Relaxed surfaces of Pb2BaO3 (P-3)

Miller indices refer to the conventional cell with roughly a = 6.2 Å, c = 8.7 Å. A slab's termination, or an adsorbate's site, needn't be the most stable one. Unless it was free, the lattice is the bulk crystal's, which may come from another functional.

A (0001) slab (4 Ba, 12 O and 8 Pb atoms), relaxed in r2SCAN+rVV10:
24
Lattice="6.1425 0 0 -3.0712 5.3195 0 0 0 30.355" pbc="T T F"
Pb 3.071 1.773 7.922
Pb 0 0 8.192
O 1.867 0.504 9.269
O 4.773 1.365 9.269
O 2.574 3.451 9.269
Ba 0 3.546 10.078
Ba 3.071 1.773 11.441
O 0.516 1.893 12.248
O -1.69 3.926 12.248
O 1.174 4.82 12.248
Pb 0 0 13.283
Pb 0 3.546 13.607
Pb 3.071 1.773 16.748
Pb 0 0 17.071
O 1.897 0.5 18.107
O 4.761 1.393 18.107
O 2.556 3.427 18.107
Ba 0 3.546 18.914
Ba 3.071 1.773 20.277
O 0.497 1.869 21.086
O -1.701 3.954 21.086
O 1.204 4.816 21.086
Pb 0 0 22.163
Pb 0 3.546 22.433

A (0001) slab (6 Ba, 18 O and 12 Pb atoms), relaxed in r2SCAN+rVV10 with the first 12 atoms held:
36
Lattice="6.1425 0 0 -3.0712 5.3195 0 0 0 39.1856" pbc="T T F"
Pb 3.071 1.773 16.731
Pb 0 0 17.057
O 1.914 0.474 18.104
O 4.775 1.421 18.104
O 2.524 3.425 18.104
Ba 0 3.546 18.922
Ba 3.071 1.773 20.264
O 0.547 1.894 21.081
O -1.704 3.899 21.081
O 1.157 4.846 21.081
Pb 0 0 22.129
Pb 0 3.546 22.455
Pb 3.071 1.773 7.922
Pb 0 0 8.192
O 1.867 0.504 9.269
O 4.773 1.365 9.269
O 2.574 3.451 9.269
Ba 0 3.546 10.078
Ba 3.071 1.773 11.441
O 0.516 1.893 12.248
O -1.69 3.926 12.248
O 1.174 4.82 12.248
Pb 0 0 13.283
Pb 0 3.546 13.607
Pb 3.071 1.773 25.579
Pb 0 0 25.902
O 1.897 0.5 26.938
O 4.761 1.393 26.938
O 2.556 3.427 26.938
Ba 0 3.546 27.745
Ba 3.071 1.773 29.108
O 0.497 1.869 29.916
O -1.701 3.954 29.916
O 1.204 4.816 29.916
Pb 0 0 30.993
Pb 0 3.546 31.263
